Relaxed point defects in Sc8Li8Si16KBa15 (P1)

Each is one defect in a periodic cell, named by the atoms that it adds and removes. Nearby atoms may have rearranged, and its site needn't be the most stable one. Unless it was free, the lattice is the bulk crystal's, which may come from another functional.

One K vacancy (Ba30KLi16Sc16Si32), relaxed in r2SCAN+rVV10:
95
Lattice="-13.452 0.0009 0.0066 0.0009 -13.5089 0.0015 6.7197 20.2622 14.99" pbc="T T T"
Li -10.056 -5.102 0.042
Li -10.071 -1.717 0.026
Sc -6.701 -1.697 0.025
Sc -0.009 -1.698 0.047
Li -3.399 -11.782 0.055
Sc -0.022 -11.815 0.058
Sc -0.02 -8.429 0.064
Sc -0.006 -5.082 0.056
Li -3.394 -1.72 0.058
Si -5.138 -6.775 1.249
Si -8.266 -10.111 1.519
Si -1.617 -10.122 1.517
Si -11.825 -6.759 1.484
Si -8.282 -3.395 1.495
Si -1.605 -3.392 1.505
Si -11.857 0.002 1.484
Si -5.161 0.022 1.469
Ba -11.521 -3.407 2.588
Ba -8.596 0.019 2.564
Ba -1.948 0.001 2.587
Ba -11.507 3.405 2.574
Ba -8.359 -6.771 2.657
Ba -2.085 -6.762 2.677
Ba -4.886 -3.582 2.661
Ba -4.906 3.571 2.651
Ba 1.518 -6.765 4.908
Ba -1.436 -3.367 4.942
Ba -5.264 0.01 4.905
Ba 1.491 0.005 4.93
Ba -1.44 3.366 4.942
Ba -8.197 -3.407 4.979
Ba -8.187 3.41 5.021
Si 1.784 -3.364 6.045
Si -4.99 -3.268 6.033
Si -1.746 0.011 6.027
Si -8.528 -0.002 6.055
Si -4.97 3.283 6.075
Si 1.783 3.361 6.053
Si -1.669 6.746 6.053
Si -8.633 6.761 6.064
Li -6.505 5.363 7.139
Li -6.597 8.294 7.249
Sc -3.447 8.392 7.304
Sc -3.409 5.105 7.362
Li -6.723 -1.666 7.504
Sc -3.357 -1.674 7.458
Li -0.001 -1.688 7.487
Sc 3.354 -1.693 7.528
Li -6.725 1.639 7.507
Sc -3.342 1.681 7.501
Li -0.01 1.681 7.515
Sc 3.345 1.675 7.529
Li -0.004 5.079 7.504
Sc 3.337 5.057 7.544
Li 0.003 8.428 7.475
Sc 3.336 8.454 7.542
Si -1.811 10.082 8.814
Si -1.811 3.422 8.923
Si -4.934 -0.003 8.983
Si 1.753 -0.013 8.979
Si -8.535 3.356 8.996
Si -4.886 6.766 8.997
Si 1.751 6.755 8.998
Si -8.497 10.134 8.971
Ba -5.269 3.435 9.978
Ba -8.124 6.752 9.996
Ba -1.543 6.82 10.036
Ba -5.184 10.089 10.012
Ba 1.421 3.38 10.079
Ba 1.372 10.12 10.094
Ba -1.511 13.437 10.069
Ba -8.182 13.496 10.09
Ba -1.935 3.394 12.404
Ba 4.855 3.395 12.443
Ba 1.909 6.752 12.441
K -1.938 10.112 12.382
Ba 4.86 10.104 12.422
Ba 1.914 13.509 12.427
Ba -4.834 6.783 12.513
Ba -4.85 13.486 12.458
Si 1.623 10.113 13.52
Si -1.616 13.561 13.476
Si 1.596 16.905 13.509
Si -1.594 6.703 13.569
Si 5.147 6.744 13.557
Si -5.243 10.138 13.554
Si 5.145 13.514 13.55
Si -5.176 16.88 13.556
Li -3.311 8.531 14.945
Sc -0.053 11.798 14.866
Sc -0.014 15.209 14.917
Sc -0.018 8.459 14.966
Li -3.315 11.809 14.969
Li 3.357 11.796 14.972
Li 3.359 15.206 14.977

One Li vacancy (Ba30K2Li15Sc16Si32), relaxed in r2SCAN+rVV10:
95
Lattice="-13.452 0.0009 0.0066 0.0009 -13.5089 0.0015 6.7197 20.2622 14.99" pbc="T T T"
Li -3.373 -11.804 0.019
Sc -0.051 -11.8 0.033
Sc -0.021 -8.437 0.032
Li -10.078 -5.176 0.015
Sc -0.036 -5.091 0.024
Sc -6.661 -1.692 0.008
Li -3.371 -1.697 0.022
Sc -0.056 -1.696 0.023
Si -5.13 -6.793 1.368
Si -8.282 -10.12 1.5
Si -1.624 -10.105 1.495
Si -11.851 -6.756 1.47
Si -8.172 -3.446 1.526
Si -1.607 -3.39 1.486
Si -5.141 0.023 1.465
Si -12.014 0.057 1.546
Ba -8.732 -0.08 2.339
Ba -11.44 -3.291 2.393
Ba -8.519 -6.771 2.585
Ba -1.962 -6.758 2.609
Ba -4.84 -3.454 2.612
Ba -1.936 0.008 2.602
Ba -11.547 3.383 2.573
Ba -4.878 3.44 2.588
K -5.268 -6.766 4.9
Ba 1.505 -6.731 4.912
Ba -1.415 -3.373 4.929
Ba -5.318 0.001 4.907
Ba -1.465 3.374 4.937
Ba -8.194 -3.401 4.969
Ba 1.482 0.004 4.959
Ba -8.205 3.367 4.969
Si 1.808 -3.374 6.005
Si -4.966 -3.332 6.034
Si -8.548 0 6.014
Si -1.766 0.013 6.041
Si -1.734 6.741 6.042
Si -4.96 3.329 6.06
Si 1.769 3.373 6.057
Si -8.579 6.748 6.053
Li -6.686 5.135 7.426
Li -6.678 8.385 7.442
Sc -3.393 8.428 7.415
Li -6.714 -1.697 7.521
Sc -3.364 -1.682 7.466
Li -0.006 -1.687 7.504
Sc 3.36 -1.696 7.512
Li -6.727 1.664 7.507
Sc -3.362 1.68 7.504
Li -0.02 1.689 7.519
Sc 3.348 1.687 7.52
Sc -3.387 5.077 7.465
Li -0.012 5.08 7.502
Sc 3.345 5.064 7.529
Li 0.003 8.436 7.484
Sc 3.356 8.444 7.527
Si -1.781 10.118 8.854
Si -4.948 -0.013 8.971
Si 1.767 -0.01 8.977
Si -8.504 3.373 8.965
Si -1.822 3.39 8.995
Si -4.9 6.76 9.033
Si 1.76 6.76 8.98
Si -8.489 10.131 8.97
Ba -5.25 3.395 10.04
Ba 1.396 3.384 10.088
Ba -8.127 6.758 10.078
Ba -1.515 6.817 10.062
Ba -5.165 10.08 10.081
Ba 1.396 10.124 10.1
Ba -8.185 13.498 10.082
Ba -1.508 13.48 10.092
Ba 4.827 3.377 12.411
Ba 1.911 6.759 12.418
K -1.884 10.146 12.367
Ba 4.857 10.119 12.412
Ba -4.855 13.481 12.438
Ba 1.9 13.511 12.424
Ba -2.015 16.982 12.603
Ba -4.719 6.684 12.685
Si 5.124 6.747 13.544
Si -1.463 6.773 13.507
Si -5.225 10.134 13.548
Si 1.645 10.147 13.534
Si 5.119 13.493 13.536
Si -1.608 13.562 13.517
Si -5.289 16.82 13.494
Si 1.611 16.891 13.518
Li -3.275 8.674 14.891
Li -3.329 11.788 14.936
Sc -0.035 11.806 14.911
Sc 0.014 8.48 14.958
Li 3.359 11.81 14.982
Sc 0.031 15.186 14.957
Li 3.357 15.194 14.986

One Ba vacancy (Ba29K2Li16Sc16Si32), relaxed in r2SCAN+rVV10:
95
Lattice="-13.452 0.0009 0.0066 0.0009 -13.5089 0.0015 6.7197 20.2622 14.99" pbc="T T T"
Li -3.383 -11.805 0.024
Sc -0.038 -11.808 0.042
Sc -0.037 -8.445 0.043
Li -3.37 -5.053 0.014
Li -3.379 -1.705 0.039
Sc 0.071 -5.025 0.179
Sc 0.067 -1.735 0.176
Li -10.227 -4.872 0.305
Li -10.241 -1.917 0.315
Si -11.808 -6.866 1.433
Si -5.151 -6.788 1.356
Si -11.825 0.113 1.438
Si -8.276 -10.125 1.499
Si -1.644 -10.127 1.49
Si -8.178 -3.382 1.472
Si -1.696 -3.381 1.454
Si -5.158 0.037 1.451
Ba -8.55 -6.741 2.536
Ba -8.619 -0.015 2.519
Ba -1.999 -6.768 2.596
Ba -4.894 -3.449 2.625
Ba -1.952 0.014 2.572
Ba -11.538 3.388 2.596
Ba -4.894 3.439 2.587
Ba 1.537 -6.556 4.819
Ba -1.281 -3.374 4.835
Ba 1.532 -0.186 4.835
K -5.307 -6.744 4.885
Ba -8.444 -3.395 4.863
Ba -5.304 -0.018 4.907
Ba -1.421 3.376 4.92
Ba -8.213 3.405 4.97
Si -5.011 -3.325 6.016
Si -8.543 -0.018 6.041
Si -1.738 -0.002 5.995
Si -4.964 3.325 6.048
Si 1.786 3.366 6.039
Si -8.612 6.775 6.036
Si -1.714 6.757 6.006
Si 1.76 -3.369 6.25
Sc -3.355 -1.695 7.416
Sc -3.378 5.086 7.415
Li -6.692 5.158 7.415
Li -6.715 8.434 7.393
Sc -3.394 8.44 7.365
Li -6.748 -1.728 7.474
Li -0.003 -1.665 7.509
Li -6.731 1.656 7.488
Sc -3.338 1.675 7.464
Li 0.024 1.651 7.464
Sc 3.343 1.681 7.504
Li 0.021 5.107 7.458
Sc 3.33 5.07 7.51
Li -0.005 8.415 7.502
Sc 3.374 -1.686 7.6
Sc 3.361 8.441 7.606
Si -1.797 10.112 8.843
Si -1.804 3.396 8.933
Si -4.915 -0.011 8.956
Si 1.769 0.015 9.013
Si -8.501 3.38 8.955
Si 1.757 6.738 9.022
Si -4.902 6.765 8.974
Si -8.469 10.13 9.034
Ba -5.237 3.393 9.994
Ba 1.426 3.38 10.074
Ba -8.132 6.744 10.086
Ba -1.533 6.796 10.072
Ba -5.162 10.115 10.052
Ba 1.371 10.127 10.104
Ba -8.146 13.519 10.105
Ba -1.515 13.466 10.085
Ba 1.928 6.745 12.442
K -1.927 10.123 12.382
Ba 4.862 10.122 12.439
Ba 1.933 13.517 12.438
Ba -1.968 3.387 12.487
Ba 4.896 3.384 12.487
Ba -4.835 13.529 12.529
Ba -4.826 6.735 12.558
Si -5.249 10.135 13.522
Si 1.629 10.123 13.533
Si -1.613 13.559 13.524
Si -5.216 16.885 13.51
Si 1.618 16.896 13.504
Si -1.6 6.706 13.563
Si 5.165 6.699 13.605
Si 5.167 13.566 13.599
Li -3.323 8.55 14.945
Sc -0.03 8.461 14.943
Li -3.326 11.739 14.944
Sc -0.043 11.799 14.902
Sc 0.018 15.199 14.935
Li 3.347 11.807 14.988
Sc 0.031 18.576 14.976

One Sc vacancy (Ba30K2Li16Sc15Si32, net moment 0.7 μB), relaxed in r2SCAN+rVV10:
95
Lattice="-13.452 0.0009 0.0066 0.0009 -13.5089 0.0015 6.7197 20.2622 14.99" pbc="T T T"
Li -3.339 -11.831 0.012
Sc -0.004 -11.831 0.021
Li -10.041 -8.46 0.01
Sc 0.01 -8.453 0.026
Sc -6.703 -8.344 0.011
Sc -0.011 -5.08 0.016
Sc -0.025 -1.705 0.015
Li -3.377 -1.711 0.059
Si -8.275 -3.48 1.381
Si -1.572 -10.14 1.516
Si -8.219 -10.026 1.517
Si -11.856 -6.75 1.495
Si -1.629 -3.417 1.479
Si -11.857 -0.023 1.469
Si -5.174 -0.01 1.456
Ba -4.962 -3.498 2.44
Ba -8.573 -6.672 2.508
Ba -8.58 0.004 2.527
Ba -1.791 -6.798 2.624
Ba -11.558 -3.401 2.571
Ba -1.893 -0.034 2.604
Ba -4.836 3.253 2.615
Ba -11.531 3.375 2.597
K -5.252 -6.817 4.944
Ba -1.489 -3.391 4.934
Ba -5.254 -0.048 4.948
Ba 1.533 -6.768 4.972
Ba -8.194 -3.402 5.016
Ba 1.508 -0.01 4.95
Ba -1.455 3.349 4.979
Ba -8.181 3.421 5.001
Si -4.939 -3.357 5.952
Si 1.794 -3.376 6.033
Si -8.523 -0.012 6.024
Si -1.757 -0.01 6.034
Si -4.94 3.314 6.049
Si -1.727 6.729 6.019
Si -8.579 6.759 6.022
Si 1.792 3.362 6.064
Li -6.672 8.372 7.444
Sc -3.386 8.411 7.406
Li -6.707 -1.703 7.527
Sc -3.36 -1.707 7.465
Li -0.001 -1.714 7.481
Sc 3.363 -1.697 7.524
Sc -10.079 1.677 7.526
Li -6.707 1.656 7.51
Sc -3.35 1.666 7.506
Li 0.003 1.661 7.517
Li -6.671 5.131 7.458
Sc -3.371 5.062 7.453
Li -0.011 5.078 7.516
Sc 3.364 5.061 7.532
Li -0.008 8.438 7.488
Sc 3.354 8.446 7.533
Si -1.791 10.105 8.887
Si -4.924 -0.028 8.999
Si 1.787 -0.008 9.014
Si -8.496 3.368 8.989
Si -1.783 3.372 8.965
Si -4.913 6.748 8.992
Si 1.787 6.751 9.032
Si -8.481 10.127 8.966
Ba -5.213 3.384 10.032
Ba 1.448 3.377 10.034
Ba -1.497 13.436 10.036
Ba -8.178 6.753 10.054
Ba -1.522 6.814 10.06
Ba -5.145 10.105 10.059
Ba 1.415 10.131 10.091
Ba -8.198 13.491 10.082
Ba -1.865 3.354 12.446
Ba 4.848 3.378 12.409
Ba 4.876 10.107 12.372
K -1.856 10.19 12.442
Ba -4.832 6.777 12.457
Ba 1.849 6.752 12.482
Ba -4.837 13.507 12.469
Ba 1.818 13.573 12.46
Si 5.113 6.73 13.543
Si -5.195 10.141 13.542
Si -5.182 16.875 13.531
Si -1.577 6.741 13.554
Si 1.621 10.234 13.621
Si 5.098 13.496 13.572
Si -1.521 13.719 13.627
Si 1.491 16.729 13.657
Li -3.331 8.532 14.919
Li 3.525 11.655 14.924
Si -0.136 15.291 14.943
Li 3.483 15.29 14.891
Sc -0.024 8.492 14.965
Li -3.398 15.228 14.981
Li -3.392 18.563 14.953
Sc -0.031 18.561 14.979

One Si vacancy (Ba30K2Li16Sc16Si31), relaxed in r2SCAN+rVV10:
95
Lattice="-13.452 0.0009 0.0066 0.0009 -13.5089 0.0015 6.7197 20.2622 14.99" pbc="T T T"
Li -3.376 -11.802 0.014
Sc -0.014 -11.817 0.022
Sc -0.013 -8.435 0.021
Li -10.071 -5.077 0.007
Sc 0 -5.071 0.017
Li -10.068 -1.693 0.011
Sc -6.718 -1.687 0.021
Li -3.369 -1.683 0.009
Sc -0.003 -1.69 0.016
Si -5.153 -6.759 1.385
Si -8.282 -10.121 1.505
Si -1.594 -10.126 1.494
Si -11.856 -6.754 1.474
Si -8.277 -3.378 1.532
Si -1.594 -3.38 1.484
Si -11.867 0.003 1.477
Si -5.159 0.015 1.481
Ba -4.873 -10.051 2.542
Ba -11.537 -3.386 2.534
Ba -4.834 -3.422 2.533
Ba -8.6 0.025 2.54
Ba -1.908 0.005 2.546
Ba -11.542 3.389 2.542
Ba -8.533 -6.768 2.553
Ba -1.951 -6.76 2.567
K -5.271 -6.834 4.891
Ba 1.51 -6.776 4.915
Ba -1.343 -3.388 4.925
Ba 1.502 0.013 4.923
Ba -5.264 0.107 4.921
Ba -1.469 3.373 4.924
Ba -8.255 -3.398 4.988
Ba -8.204 3.407 4.97
Si 1.809 -3.372 6.018
Si -8.504 -0.019 6.049
Si -1.8 -0.034 6.005
Si -4.947 3.318 6.043
Si 1.786 3.365 6.041
Si -8.569 6.77 6.042
Si -1.767 6.772 6.022
Li -6.7 5.125 7.449
Sc -3.391 5.072 7.441
Sc -3.348 -1.663 7.48
Li 0.004 -1.67 7.487
Sc 3.355 -1.693 7.528
Li -6.733 1.687 7.519
Sc -3.353 1.677 7.501
Li 0.002 1.684 7.515
Sc 3.363 1.68 7.518
Li -0.008 5.07 7.509
Sc 3.353 5.066 7.523
Sc -3.364 8.391 7.451
Li 0.001 8.408 7.487
Sc 3.342 8.442 7.531
Li -6.832 -1.589 7.603
Li -6.826 8.275 7.563
Si -1.828 10.112 8.818
Si -4.946 -0.051 8.942
Si 1.77 -0.008 8.986
Si -8.51 3.376 8.987
Si -1.81 3.388 8.958
Si -4.932 6.786 8.971
Si 1.761 6.754 8.998
Si -8.465 10.124 8.951
Ba -5.247 3.391 10.051
Ba 1.458 3.378 10.082
Ba -8.21 6.734 10.117
Ba -1.511 6.786 10.087
Ba -5.179 10.114 10.128
Ba 1.402 10.125 10.089
Ba -8.215 13.522 10.117
Ba -1.495 13.461 10.095
Ba -1.895 3.384 12.439
K -1.901 10.124 12.401
Ba 4.848 10.125 12.428
Ba 4.846 3.382 12.458
Ba -4.831 6.779 12.495
Ba 1.875 6.758 12.457
Ba -4.838 13.487 12.463
Ba 1.884 13.511 12.453
Si -1.59 6.706 13.546
Si 5.134 6.746 13.546
Si -5.223 10.135 13.533
Si 1.617 10.125 13.523
Si 5.138 13.519 13.533
Si -1.601 13.565 13.507
Si -5.16 16.886 13.533
Si 1.593 16.9 13.539
Li -3.316 8.524 14.93
Li -3.325 11.769 14.93
Sc -0.041 11.809 14.909
Sc -0.028 8.46 14.95
Li 3.352 11.815 14.973
Sc -0.008 15.208 14.975
Li 3.357 15.191 14.979
